Relaxed structures from a DFT study of an adlayer of BH on Pt(111)

They can include metastable forms and reference structures, such as a clean host or a free molecule. Learned potentials proposed many of the starting structures, and made any amorphous part.

A slab (B22H22Pt76), relaxed in rev-vdW-DF2 with the first 38 atoms held:
120
Lattice="12.1874 0 0 -6.0937 10.5546 0 0 0 25" pbc="T T F"
Pt 0 0 6
Pt 4.811 0.555 6
Pt 9.622 1.111 6
Pt 2.245 1.667 6
Pt 7.056 2.222 6
Pt -0.321 2.777 6
Pt 4.49 3.333 6
Pt 9.301 3.889 6
Pt 1.924 4.444 6
Pt 6.735 5 6
Pt -0.641 5.555 6
Pt 4.169 6.111 6
Pt -3.207 6.666 6
Pt 1.604 7.222 6
Pt 6.414 7.777 6
Pt -0.962 8.333 6
Pt 3.849 8.888 6
Pt -3.528 9.444 6
Pt 1.283 9.999 6
Pt 3.207 0.37 8.283
Pt 8.018 0.926 8.283
Pt 0.641 1.481 8.283
Pt 5.452 2.037 8.283
Pt 10.263 2.592 8.283
Pt 2.886 3.148 8.283
Pt 7.697 3.703 8.283
Pt 0.321 4.259 8.283
Pt 5.132 4.814 8.283
Pt -2.245 5.37 8.283
Pt 2.566 5.925 8.283
Pt 7.377 6.481 8.283
Pt 0 7.036 8.283
Pt 4.811 7.592 8.283
Pt -2.566 8.147 8.283
Pt 2.245 8.703 8.283
Pt -5.132 9.258 8.283
Pt -0.321 9.814 8.283
Pt 4.49 10.369 8.283
Pt 8.693 2.41 10.542
Pt 6.107 3.522 10.542
Pt 3.534 4.627 10.536
Pt 0.951 5.742 10.54
Pt 3.208 7.414 10.53
Pt 6.435 0.721 10.592
Pt 11.255 1.275 10.592
Pt 3.838 1.844 10.576
Pt 1.292 2.936 10.573
Pt -1.271 4.08 10.563
Pt 8.358 5.211 10.577
Pt 5.796 6.307 10.563
Pt -1.613 6.886 10.615
Pt -4.16 7.99 10.649
Pt 0.623 8.54 10.623
Pt 5.49 9.084 10.612
Pt 2.886 10.183 10.585
Pt 1.611 0.16 10.707
Pt -1.949 9.61 10.655
Pt 4.821 0.584 12.857
Pt 9.656 1.069 12.943
Pt 7.096 2.182 12.886
Pt 1.94 4.463 12.902
Pt 4.176 6.071 12.903
Pt 1.538 7.218 12.897
Pt 3.801 8.822 12.891
Pt 2.318 1.668 13.026
Pt -0.283 2.728 12.956
Pt 4.532 3.311 12.985
Pt 9.328 3.867 12.954
Pt 6.764 4.937 12.951
Pt -0.679 5.563 12.955
Pt 6.428 7.727 13.028
Pt -3.251 6.743 13.051
Pt -1.038 8.403 13.151
Pt 1.279 10.017 13.23
Pt 6.14 10.469 13.228
Pt -3.477 9.415 14.052
B 8.639 2.358 14.293
B 1.296 3.028 14.299
B 6.152 3.417 14.305
B -1.247 4.04 14.324
B 3.531 4.611 14.298
B 8.363 5.132 14.338
B 0.956 5.721 14.286
B 5.742 6.185 14.325
B 3.139 7.322 14.252
B 11.198 1.333 14.385
B -1.62 6.772 14.384
B 5.286 8.874 14.374
B 3.031 10.161 14.362
B -4.323 7.67 14.668
B 0.459 8.629 14.684
B 2.316 0.772 14.902
B 5.05 0.519 14.957
B 3.773 1.599 15.127
B -1.082 9.362 15.22
B -5.129 10.275 15.16
B 0.49 10.31 15.293
H 6.115 1.039 15.44
H 3.132 7.309 15.446
H 8.615 2.353 15.489
H 1.276 3.112 15.492
H 6.177 3.391 15.503
H -1.244 4.04 15.519
H 3.515 4.658 15.49
H 8.364 5.069 15.53
H 0.988 5.702 15.479
H 5.67 6.115 15.514
H 0.95 7.908 15.496
H 5.092 8.664 15.528
H 3.212 10.135 15.539
H 11.107 1.446 15.573
H -1.613 6.658 15.572
H 1.315 0.923 15.69
H 3.808 2.576 15.805
H 7.686 7.333 15.801
B -2.461 10.484 15.767
H -1.337 8.691 16.184
H -5.522 9.813 16.185
H 1.157 10.371 16.288
H -2.691 10.349 16.934

A slab (B28H28Pt76), relaxed in rev-vdW-DF2 with the first 38 atoms held:
132
Lattice="12.1874 0 0 -6.0937 10.5546 0 0 0 25" pbc="T T F"
Pt 0 0 6
Pt 4.811 0.555 6
Pt 9.622 1.111 6
Pt 2.245 1.667 6
Pt 7.056 2.222 6
Pt -0.321 2.777 6
Pt 4.49 3.333 6
Pt 9.301 3.889 6
Pt 1.924 4.444 6
Pt 6.735 5 6
Pt -0.641 5.555 6
Pt 4.169 6.111 6
Pt -3.207 6.666 6
Pt 1.604 7.222 6
Pt 6.414 7.777 6
Pt -0.962 8.333 6
Pt 3.849 8.888 6
Pt -3.528 9.444 6
Pt 1.283 9.999 6
Pt 3.207 0.37 8.283
Pt 8.018 0.926 8.283
Pt 0.641 1.481 8.283
Pt 5.452 2.037 8.283
Pt 10.263 2.592 8.283
Pt 2.886 3.148 8.283
Pt 7.697 3.703 8.283
Pt 0.321 4.259 8.283
Pt 5.132 4.814 8.283
Pt -2.245 5.37 8.283
Pt 2.566 5.925 8.283
Pt 7.377 6.481 8.283
Pt 0 7.036 8.283
Pt 4.811 7.592 8.283
Pt -2.566 8.147 8.283
Pt 2.245 8.703 8.283
Pt -5.132 9.258 8.283
Pt -0.321 9.814 8.283
Pt 4.49 10.369 8.283
Pt 6.412 0.718 10.475
Pt 8.687 2.446 10.518
Pt 6.06 3.516 10.534
Pt 2.901 10.178 10.535
Pt 11.259 1.308 10.556
Pt 3.817 1.895 10.574
Pt 1.245 2.951 10.62
Pt -1.264 4.086 10.616
Pt 3.548 4.621 10.64
Pt 8.373 5.23 10.564
Pt 0.964 5.768 10.584
Pt 5.766 6.304 10.617
Pt -1.623 6.909 10.642
Pt 3.182 7.372 10.629
Pt 0.628 8.489 10.56
Pt 5.474 9.052 10.574
Pt -1.952 9.626 10.624
Pt 1.616 0.193 10.656
Pt -4.179 7.996 10.698
Pt 4.813 0.555 12.771
Pt 9.637 1.089 12.81
Pt 7.071 2.128 12.751
Pt 1.909 4.44 12.789
Pt 6.736 4.919 12.776
Pt -0.503 5.662 12.845
Pt 1.294 9.766 12.819
Pt -0.041 0.074 12.907
Pt 9.38 3.919 12.95
Pt 3.826 8.918 12.887
Pt 2.155 1.868 13.078
Pt 3.745 6.296 13.125
Pt -3.401 6.996 13.147
Pt 6.204 7.619 13.18
Pt -1.089 8.351 13.238
Pt -3.609 9.782 13.206
Pt 4.529 3.789 14.038
B -2.152 5.55 14.047
B 8.034 0.795 14.093
B 5.601 1.969 14.134
B 5.524 5.891 14.128
B 11.201 1.255 14.231
B 3.793 1.681 14.207
B 7.637 3.498 14.174
Pt 1.259 7.25 14.169
B -0.224 10.016 14.207
B 10.076 2.596 14.262
Pt -0.052 3.223 14.279
B 8.216 5.297 14.274
B 2.416 8.969 14.48
B 5.441 9.158 14.454
B -2.377 9.002 14.816
B -5.231 10.014 14.81
B 1.683 2.425 15.106
B 1.862 4.293 15.054
B 3.337 5.293 15.135
B -0.7 5.82 15.069
B 3.09 6.999 15.104
B -3.54 7.647 15.237
B -0.434 7.727 15.25
B 6.881 8.242 15.238
H 8.032 0.922 15.283
H 7.565 3.252 15.343
H -1.981 5.4 15.329
H 5.875 1.659 15.442
H 5.724 6.127 15.425
H 4.679 9.376 15.358
H -0.008 10.262 15.35
H 10.955 0.83 15.517
H 3.809 1.23 15.492
H 9.625 2.476 15.536
H 8.023 5.304 15.452
H 2.574 9.506 15.536
H 0.692 0.293 15.645
B 4.694 2.213 15.606
B -3.91 9.23 15.59
H -1.864 9.785 15.573
B 10.904 2.13 15.731
B 5.175 4.958 15.69
H 2.368 3.359 15.789
B 1.838 5.878 15.801
B 0.309 4.758 15.893
H -1.094 6.806 15.861
H 3.743 7.646 15.863
H 1.696 1.701 16.058
H -3.198 6.934 16.142
H 6.275 7.802 16.188
H -0.286 8.39 16.24
H 4.122 5.332 16.323
H 5.898 4.493 16.517
H 4.612 2.545 16.748
H -3.77 9.68 16.697
H -1.083 2.287 16.895
H 0.152 4.316 17
H 1.772 6.153 16.974

A slab (B28H28Pt76), relaxed in rev-vdW-DF2 with the first 38 atoms held:
132
Lattice="12.1874 0 0 -6.0937 10.5546 0 0 0 25" pbc="T T F"
Pt 0 0 6
Pt 4.811 0.555 6
Pt 9.622 1.111 6
Pt 2.245 1.667 6
Pt 7.056 2.222 6
Pt -0.321 2.777 6
Pt 4.49 3.333 6
Pt 9.301 3.889 6
Pt 1.924 4.444 6
Pt 6.735 5 6
Pt -0.641 5.555 6
Pt 4.169 6.111 6
Pt -3.207 6.666 6
Pt 1.604 7.222 6
Pt 6.414 7.777 6
Pt -0.962 8.333 6
Pt 3.849 8.888 6
Pt -3.528 9.444 6
Pt 1.283 9.999 6
Pt 3.207 0.37 8.283
Pt 8.018 0.926 8.283
Pt 0.641 1.481 8.283
Pt 5.452 2.037 8.283
Pt 10.263 2.592 8.283
Pt 2.886 3.148 8.283
Pt 7.697 3.703 8.283
Pt 0.321 4.259 8.283
Pt 5.132 4.814 8.283
Pt -2.245 5.37 8.283
Pt 2.566 5.925 8.283
Pt 7.377 6.481 8.283
Pt 0 7.036 8.283
Pt 4.811 7.592 8.283
Pt -2.566 8.147 8.283
Pt 2.245 8.703 8.283
Pt -5.132 9.258 8.283
Pt -0.321 9.814 8.283
Pt 4.49 10.369 8.283
Pt 6.402 0.73 10.5
Pt 8.68 2.447 10.528
Pt 2.89 10.181 10.527
Pt 11.254 1.314 10.562
Pt 3.821 1.889 10.578
Pt 1.255 2.944 10.625
Pt 6.073 3.526 10.553
Pt -1.258 4.082 10.601
Pt 3.555 4.61 10.599
Pt 8.382 5.232 10.557
Pt 0.967 5.764 10.576
Pt 5.77 6.308 10.632
Pt -1.624 6.913 10.637
Pt 3.174 7.392 10.585
Pt 0.615 8.497 10.568
Pt 5.475 9.061 10.567
Pt 1.613 0.203 10.659
Pt -4.175 8.003 10.692
Pt -1.951 9.645 10.659
Pt 4.763 0.641 12.835
Pt 9.594 1.051 12.804
Pt 7.04 2.158 12.79
Pt 1.909 4.407 12.77
Pt 6.824 4.964 12.802
Pt -0.474 5.643 12.832
Pt 1.286 9.784 12.829
Pt 12.12 0.065 12.898
Pt 9.437 3.896 12.943
Pt 3.829 8.882 12.874
Pt 3.913 6.229 12.967
Pt -3.335 7.016 13.139
Pt 2.15 1.87 13.162
Pt 6.266 7.648 13.185
Pt -1.027 8.361 13.215
Pt -3.615 9.795 13.176
B -2.101 5.547 14.041
B 8.006 0.796 14.115
Pt 1.37 7.223 14.071
B 11.156 1.211 14.243
B 5.616 1.968 14.229
B 7.704 3.512 14.182
Pt 4.75 3.912 14.197
B 5.63 5.933 14.237
B -0.269 10.049 14.223
B 3.805 1.851 14.297
B 10.044 2.54 14.268
B 8.316 5.305 14.273
Pt -0.085 3.162 14.42
B 2.989 5.121 14.521
B 2.435 8.96 14.457
B 5.464 9.143 14.46
B -2.34 9.033 14.756
B -5.23 10.051 14.799
B 3.2 6.797 14.983
B 1.683 4.188 15.087
B -0.658 5.824 15.053
B 1.684 2.381 15.211
B -3.505 7.694 15.219
B -0.294 7.719 15.18
B 6.93 8.296 15.25
H 8.022 0.889 15.307
H -1.938 5.444 15.33
H 7.662 3.269 15.351
H 4.678 9.309 15.351
H 0.018 10.284 15.354
H 10.873 0.757 15.511
H 5.882 1.65 15.521
H 9.551 2.401 15.522
H 8.132 5.307 15.451
H 5.831 6.257 15.478
B -3.859 9.295 15.535
H -1.801 9.794 15.522
H 0.683 0.326 15.633
H 3.798 1.395 15.585
H 2.608 9.415 15.551
B 4.751 2.315 15.708
B 1.927 5.788 15.727
B 10.823 2.057 15.764
H 2.388 3.37 15.796
H -1.021 6.857 15.795
H 3.876 7.392 15.755
B 5.465 5.041 15.936
B 0.292 4.787 15.965
H -3.151 6.987 16.125
H 1.744 1.685 16.179
H 6.348 7.876 16.22
H -0.133 8.391 16.163
H 6.468 4.58 16.395
H -3.701 9.786 16.622
H 4.584 5.333 16.692
H -1.226 2.176 16.943
H 4.732 2.613 16.863
H 2.056 6.102 16.879
H 0.124 4.457 17.106

A slab (B28H28Pt76), relaxed in rev-vdW-DF2 with the first 38 atoms held:
132
Lattice="12.1874 0 0 -6.0937 10.5546 0 0 0 25" pbc="T T F"
Pt 0 0 6
Pt 4.811 0.555 6
Pt 9.622 1.111 6
Pt 2.245 1.667 6
Pt 7.056 2.222 6
Pt -0.321 2.777 6
Pt 4.49 3.333 6
Pt 9.301 3.889 6
Pt 1.924 4.444 6
Pt 6.735 5 6
Pt -0.641 5.555 6
Pt 4.169 6.111 6
Pt -3.207 6.666 6
Pt 1.604 7.222 6
Pt 6.414 7.777 6
Pt -0.962 8.333 6
Pt 3.849 8.888 6
Pt -3.528 9.444 6
Pt 1.283 9.999 6
Pt 3.207 0.37 8.283
Pt 8.018 0.926 8.283
Pt 0.641 1.481 8.283
Pt 5.452 2.037 8.283
Pt 10.263 2.592 8.283
Pt 2.886 3.148 8.283
Pt 7.697 3.703 8.283
Pt 0.321 4.259 8.283
Pt 5.132 4.814 8.283
Pt -2.245 5.37 8.283
Pt 2.566 5.925 8.283
Pt 7.377 6.481 8.283
Pt 0 7.036 8.283
Pt 4.811 7.592 8.283
Pt -2.566 8.147 8.283
Pt 2.245 8.703 8.283
Pt -5.132 9.258 8.283
Pt -0.321 9.814 8.283
Pt 4.49 10.369 8.283
Pt 6.47 0.754 10.434
Pt 3.787 1.925 10.549
Pt 6.083 3.526 10.519
Pt 5.778 6.294 10.523
Pt 2.956 10.214 10.521
Pt 8.742 2.433 10.556
Pt 1.226 2.96 10.605
Pt 3.531 4.637 10.605
Pt 8.387 5.227 10.572
Pt 0.927 5.802 10.561
Pt -1.634 6.902 10.607
Pt 3.195 7.404 10.568
Pt 0.646 8.518 10.597
Pt 5.507 9.081 10.611
Pt -1.975 9.644 10.59
Pt 11.294 1.291 10.653
Pt -1.268 4.077 10.656
Pt 1.607 0.178 10.849
Pt -4.134 7.982 10.772
Pt 4.966 0.681 12.587
Pt 1.849 4.57 12.734
Pt 7.154 2.273 12.781
Pt 6.695 4.961 12.757
Pt 3.716 8.875 12.827
Pt 1.307 10.057 12.784
Pt -0.683 5.749 12.9
Pt 6.301 7.68 12.907
Pt -0.957 8.503 12.946
Pt 9.773 1.144 12.986
Pt 2.13 1.993 13.041
Pt 9.346 4.064 13.007
Pt 3.91 6.214 12.981
Pt -5.944 10.428 13.358
Pt -3.236 10.047 13.575
Pt -3.298 7.311 13.677
Pt 1.403 7.375 13.732
Pt 4.476 3.721 13.993
B 3.773 1.509 14.13
B 5.628 1.946 14.093
B 5.637 6.085 14.087
B 8.028 0.943 14.168
B 10.143 2.736 14.306
Pt -0.028 3.411 14.258
B 7.647 3.639 14.256
B 8.105 5.469 14.279
B -2.188 5.59 14.349
B 4.36 10.139 14.307
B -0.793 1.399 14.384
B 2.225 9.139 14.418
B 6.232 8.609 14.759
B 0.022 6.236 14.868
B 3.132 7.028 14.851
B -1.601 9.272 14.916
B 3.363 5.336 15.004
B -0.214 8.024 15.042
B 1.665 2.479 15.055
B 1.961 4.305 15.06
B -4.808 9.85 15.152
H 7.994 1.023 15.365
H 5.863 1.528 15.368
H 7.534 3.348 15.41
H 5.748 6.174 15.381
H -0.994 10.167 15.423
H 3.807 1.205 15.467
B 4.704 2.15 15.532
H -2.05 5.342 15.512
H 7.873 5.43 15.459
B -4.343 8.171 15.495
H 5.354 8.438 15.544
H 4.146 10.108 15.481
H 9.697 2.639 15.586
B 5.133 4.983 15.576
H 3.698 7.731 15.625
B -2.587 7.93 15.638
H 2.227 9.442 15.568
H 11.213 1.144 15.731
B 1.862 5.982 15.66
H -0.657 6.959 15.675
B -1.193 2.426 15.804
H 2.399 3.355 15.798
B 0.459 4.924 15.798
B -3.165 9.495 15.776
H 1.602 1.712 15.968
H 0.266 8.572 15.999
H -5.175 10.534 16.068
H 4.093 5.439 16.191
H 7.372 7.405 16.301
H 5.81 4.547 16.457
H -2.271 7.2 16.532
H 4.66 2.497 16.674
H 1.887 6.394 16.793
H -3.01 10.181 16.752
H -1.005 2.708 16.945
H 0.091 4.666 16.905

A slab (B28H28Pt76), relaxed in rev-vdW-DF2 with the first 38 atoms held:
132
Lattice="12.1874 0 0 -6.0937 10.5546 0 0 0 25" pbc="T T F"
Pt 0 0 6
Pt 4.811 0.555 6
Pt 9.622 1.111 6
Pt 2.245 1.667 6
Pt 7.056 2.222 6
Pt -0.321 2.777 6
Pt 4.49 3.333 6
Pt 9.301 3.889 6
Pt 1.924 4.444 6
Pt 6.735 5 6
Pt -0.641 5.555 6
Pt 4.169 6.111 6
Pt -3.207 6.666 6
Pt 1.604 7.222 6
Pt 6.414 7.777 6
Pt -0.962 8.333 6
Pt 3.849 8.888 6
Pt -3.528 9.444 6
Pt 1.283 9.999 6
Pt 3.207 0.37 8.283
Pt 8.018 0.926 8.283
Pt 0.641 1.481 8.283
Pt 5.452 2.037 8.283
Pt 10.263 2.592 8.283
Pt 2.886 3.148 8.283
Pt 7.697 3.703 8.283
Pt 0.321 4.259 8.283
Pt 5.132 4.814 8.283
Pt -2.245 5.37 8.283
Pt 2.566 5.925 8.283
Pt 7.377 6.481 8.283
Pt 0 7.036 8.283
Pt 4.811 7.592 8.283
Pt -2.566 8.147 8.283
Pt 2.245 8.703 8.283
Pt -5.132 9.258 8.283
Pt -0.321 9.814 8.283
Pt 4.49 10.369 8.283
Pt 6.44 0.761 10.501
Pt 3.519 4.581 10.535
Pt 5.781 6.263 10.507
Pt 3.171 7.458 10.489
Pt 2.933 10.244 10.523
Pt 11.29 1.313 10.575
Pt 3.82 1.875 10.571
Pt 8.71 2.449 10.585
Pt 1.239 2.946 10.598
Pt 6.099 3.498 10.563
Pt 8.389 5.23 10.591
Pt 0.924 5.801 10.567
Pt -1.62 6.912 10.627
Pt 0.638 8.536 10.604
Pt 5.501 9.081 10.572
Pt -1.271 4.091 10.666
Pt -4.124 7.977 10.716
Pt -1.953 9.664 10.677
Pt 1.602 0.181 10.777
Pt 1.87 4.516 12.719
Pt 3.924 6.191 12.677
Pt 4.914 0.688 12.793
Pt 6.694 4.95 12.799
Pt 6.331 7.681 12.849
Pt 3.788 8.818 12.799
Pt 1.37 9.868 12.818
Pt 9.874 1.152 12.863
Pt 7.173 2.246 12.905
Pt -0.68 5.735 12.944
Pt 2.181 1.918 13.036
Pt 9.339 4.062 13.032
Pt -0.874 8.428 13.031
Pt -5.93 10.432 13.244
Pt -3.312 9.851 13.338
Pt -3.293 7.18 13.613
Pt 1.601 7.203 13.85
B 5.519 6.122 13.989
Pt 4.405 4 14.13
B 6.504 0.501 14.196
B 8.295 0.887 14.153
B 3.815 1.865 14.212
B 5.571 2.224 14.19
Pt 0.022 3.39 14.229
B 4.397 10.136 14.232
B -0.734 1.394 14.306
B 10.19 2.71 14.255
B 7.661 3.641 14.33
B 8.061 5.434 14.359
B -2.175 5.529 14.407
B 2.44 8.953 14.456
B 3.073 5.749 14.666
B 6.134 8.633 14.68
B -1.774 9.206 14.817
B 0.002 6.272 14.901
B -0.096 8.042 14.999
B -4.851 9.846 15.031
B 1.726 2.502 15.05
B 1.926 4.373 15.056
H 8.453 0.975 15.339
H 5.615 6.487 15.258
H 6.409 0.253 15.357
B -4.466 8.139 15.383
H -1.256 10.102 15.406
H 4.181 10.186 15.398
H 3.822 1.448 15.514
H 9.744 2.579 15.529
H 7.566 3.351 15.49
H 7.819 5.47 15.536
H 5.234 8.463 15.453
H 11.275 1.096 15.641
H 5.819 1.995 15.554
H -2.092 5.276 15.571
B 4.738 5.57 15.561
B -2.742 7.871 15.576
H 2.461 9.216 15.62
B -1.148 2.366 15.745
B 4.639 2.487 15.669
B 1.659 5.945 15.72
H 3.745 6.402 15.683
H -0.66 7.053 15.675
B -3.276 9.445 15.694
H 2.413 3.444 15.791
B 0.346 4.868 15.798
H 0.901 0.001 15.938
H 0.268 8.701 15.93
H 1.644 1.774 15.995
H 7.216 7.389 16.184
H -2.365 7.18 16.477
H 5.065 5.262 16.669
H -3.12 10.097 16.691
H 4.51 2.809 16.812
H 1.897 6.427 16.791
H -0.981 2.604 16.898
H -0.069 4.615 16.887

A slab (B29H29Pt76), relaxed in rev-vdW-DF2 with the first 38 atoms held:
134
Lattice="12.1874 0 0 -6.0937 10.5546 0 0 0 25" pbc="T T F"
Pt 0 0 6
Pt 4.811 0.555 6
Pt 9.622 1.111 6
Pt 2.245 1.667 6
Pt 7.056 2.222 6
Pt -0.321 2.777 6
Pt 4.49 3.333 6
Pt 9.301 3.889 6
Pt 1.924 4.444 6
Pt 6.735 5 6
Pt -0.641 5.555 6
Pt 4.169 6.111 6
Pt -3.207 6.666 6
Pt 1.604 7.222 6
Pt 6.414 7.777 6
Pt -0.962 8.333 6
Pt 3.849 8.888 6
Pt -3.528 9.444 6
Pt 1.283 9.999 6
Pt 3.207 0.37 8.283
Pt 8.018 0.926 8.283
Pt 0.641 1.481 8.283
Pt 5.452 2.037 8.283
Pt 10.263 2.592 8.283
Pt 2.886 3.148 8.283
Pt 7.697 3.703 8.283
Pt 0.321 4.259 8.283
Pt 5.132 4.814 8.283
Pt -2.245 5.37 8.283
Pt 2.566 5.925 8.283
Pt 7.377 6.481 8.283
Pt 0 7.036 8.283
Pt 4.811 7.592 8.283
Pt -2.566 8.147 8.283
Pt 2.245 8.703 8.283
Pt -5.132 9.258 8.283
Pt -0.321 9.814 8.283
Pt 4.49 10.369 8.283
Pt 1.567 0.268 10.512
Pt 6.41 0.703 10.521
Pt 5.736 6.258 10.539
Pt -1.616 6.843 10.511
Pt -1.943 9.652 10.547
Pt 11.236 1.344 10.58
Pt 8.685 2.433 10.551
Pt 6.061 3.481 10.555
Pt -1.243 4.079 10.617
Pt 3.551 4.614 10.644
Pt 8.379 5.193 10.568
Pt 1.021 5.776 10.572
Pt 3.188 7.452 10.587
Pt -4.172 7.938 10.615
Pt 0.653 8.511 10.634
Pt 5.439 9.106 10.594
Pt 3.84 1.873 10.685
Pt 1.269 2.975 10.688
Pt 2.871 10.198 10.672
Pt -3.662 9.706 12.734
Pt 7.092 2.056 12.787
Pt 6.805 4.913 12.772
Pt -0.449 5.723 12.763
Pt 6.299 7.616 12.808
Pt -1.184 8.267 12.769
Pt 9.668 1.207 12.908
Pt 1.964 4.467 12.851
Pt 0.023 0.314 12.964
Pt 4.841 0.383 12.968
Pt 9.419 4.061 12.977
Pt 3.621 6.476 13.028
Pt 4.061 9.079 13.091
Pt 2.167 1.92 13.216
Pt 1.384 9.596 13.174
B 5.445 5.978 13.871
Pt -3.439 7.397 13.907
Pt 4.588 3.814 13.993
B -2.138 5.818 14.004
B 8.057 0.779 14.177
B 5.618 1.946 14.16
B 7.679 3.521 14.164
B -0.859 1.548 14.279
B 3.845 1.681 14.271
B 10.091 2.751 14.338
B 8.258 5.37 14.314
B -0.368 9.459 14.344
B -4.996 9.735 14.382
Pt -0.044 3.522 14.503
B 5.423 9.413 14.7
B -0.63 5.723 14.836
B 2.613 7.088 14.776
B 2.771 8.864 14.783
B 3.291 5.481 14.973
Pt 0.517 7.591 15.047
B 6.642 8.227 14.999
H 5.708 6.286 15.146
B 1.653 2.538 15.219
B 1.907 4.413 15.189
H 7.586 3.234 15.322
H -1.824 5.678 15.321
H -4.402 10.434 15.307
H 8.035 0.912 15.371
H 5.926 1.687 15.485
B 5.127 5.186 15.502
H 8.082 5.184 15.485
H 3.318 7.876 15.51
H 5.526 8.139 15.535
H -0.63 10.197 15.464
H 11.131 1.077 15.575
H 3.831 1.353 15.602
B 4.77 2.303 15.635
H 9.621 2.594 15.587
H -2.788 9.588 15.747
H 2.838 9.592 15.73
H 4.987 9.957 15.68
B -1.259 2.346 15.83
B -2.735 8.251 15.782
H 2.431 3.435 15.881
B 0.436 5.243 16.012
B -4.303 7.614 15.965
H 1.587 1.767 16.141
H 4.104 5.699 16.067
B 2.01 5.969 16.054
B -4.085 9.355 16.084
B -0.049 9.295 16.233
H 5.794 4.817 16.422
B -1.238 7.969 16.522
H 4.73 2.727 16.75
H 7.694 6.785 16.808
H 0.828 9.85 16.829
H -1.15 2.481 17.012
H 0.058 5.028 17.129
H -0.999 9.166 17.102
H 2.401 6.139 17.177
H -4.353 9.831 17.157
H -1.103 7.233 17.462

A slab (B29H29Pt76), relaxed in rev-vdW-DF2 with the first 38 atoms held:
134
Lattice="12.1874 0 0 -6.0937 10.5546 0 0 0 25" pbc="T T F"
Pt 0 0 6
Pt 4.811 0.555 6
Pt 9.622 1.111 6
Pt 2.245 1.667 6
Pt 7.056 2.222 6
Pt -0.321 2.777 6
Pt 4.49 3.333 6
Pt 9.301 3.889 6
Pt 1.924 4.444 6
Pt 6.735 5 6
Pt -0.641 5.555 6
Pt 4.169 6.111 6
Pt -3.207 6.666 6
Pt 1.604 7.222 6
Pt 6.414 7.777 6
Pt -0.962 8.333 6
Pt 3.849 8.888 6
Pt -3.528 9.444 6
Pt 1.283 9.999 6
Pt 3.207 0.37 8.283
Pt 8.018 0.926 8.283
Pt 0.641 1.481 8.283
Pt 5.452 2.037 8.283
Pt 10.263 2.592 8.283
Pt 2.886 3.148 8.283
Pt 7.697 3.703 8.283
Pt 0.321 4.259 8.283
Pt 5.132 4.814 8.283
Pt -2.245 5.37 8.283
Pt 2.566 5.925 8.283
Pt 7.377 6.481 8.283
Pt 0 7.036 8.283
Pt 4.811 7.592 8.283
Pt -2.566 8.147 8.283
Pt 2.245 8.703 8.283
Pt -5.132 9.258 8.283
Pt -0.321 9.814 8.283
Pt 4.49 10.369 8.283
Pt 6.404 0.714 10.504
Pt 6.03 3.453 10.505
Pt 2.911 10.196 10.499
Pt 11.274 1.296 10.565
Pt 3.811 1.849 10.644
Pt 8.656 2.438 10.562
Pt 1.239 2.944 10.576
Pt -1.298 4.061 10.641
Pt 8.352 5.218 10.562
Pt 0.913 5.771 10.58
Pt 5.742 6.351 10.55
Pt -1.663 6.885 10.573
Pt 3.16 7.349 10.616
Pt 0.628 8.492 10.597
Pt 5.506 9.068 10.566
Pt -1.982 9.617 10.585
Pt 1.615 0.182 10.695
Pt 3.522 4.604 10.651
Pt -4.184 7.999 10.749
Pt 6.558 4.912 12.616
Pt 4.876 0.391 12.824
Pt 9.758 1.095 12.76
Pt 6.845 2.284 12.84
Pt 1.762 4.45 12.756
Pt 3.844 8.918 12.769
Pt 1.407 9.982 12.794
Pt -0.639 5.648 12.852
Pt -1.167 8.231 12.941
Pt 2.114 1.879 13.035
Pt 9.225 3.838 13.01
Pt -6 10.487 12.996
Pt 3.564 6.301 13.154
Pt -3.553 7.113 13.24
Pt 6.066 7.507 13.245
Pt -3.464 9.898 13.9
Pt 4.288 3.694 14.017
B -2.356 5.556 13.992
B 7.982 5.269 14.083
B 5.345 5.692 14.071
B -0.123 9.606 14.083
B 8.082 1.143 14.227
B 11.242 1.205 14.195
B 5.378 1.908 14.179
Pt -0.325 3.221 14.153
B 3.573 1.183 14.286
Pt 1.091 7.443 14.278
B 2.529 9.035 14.357
B 9.483 2.29 14.488
B 7.903 2.901 14.546
B 5.42 9.095 14.512
B 1.45 2.468 14.964
B 1.713 4.304 14.966
B -0.926 5.794 15.022
B 3.183 5.277 15.146
B 2.944 6.981 15.11
B -5.315 9.92 15.052
H 7.667 5.179 15.225
B -1.104 7.79 15.231
H 7.766 0.676 15.292
H -2.17 5.37 15.291
B 6.699 8.112 15.346
H 4.578 9.336 15.323
H 5.604 5.95 15.363
B -3.706 7.474 15.422
H 2.775 9.587 15.375
H -0.048 9.935 15.36
H 10.995 0.76 15.465
H 5.665 1.591 15.504
B -2.458 8.796 15.474
H 3.632 1.058 15.626
B 4.451 2.096 15.603
H 7.437 3.27 15.58
B 10.896 2.039 15.681
H 2.12 3.341 15.714
B 4.994 4.83 15.651
H 9.617 2.218 15.812
B 0.131 4.746 15.797
B 1.664 5.845 15.779
B 0.448 8.729 15.767
H 0.509 0.168 15.892
H 1.442 1.711 15.893
H -1.242 6.722 15.931
H 3.598 7.621 15.878
B -4.098 9.01 15.922
H -3.515 6.588 16.211
H 6.027 7.604 16.215
H 3.964 5.3 16.286
H -2.063 9.61 16.285
H -0.53 8.216 16.402
H 5.668 4.356 16.513
H 4.321 2.503 16.718
H 1.122 9.073 16.694
H -0.956 2.17 16.818
H -0.011 4.258 16.886
H 1.589 6.077 16.962
H -4.18 9.376 17.066
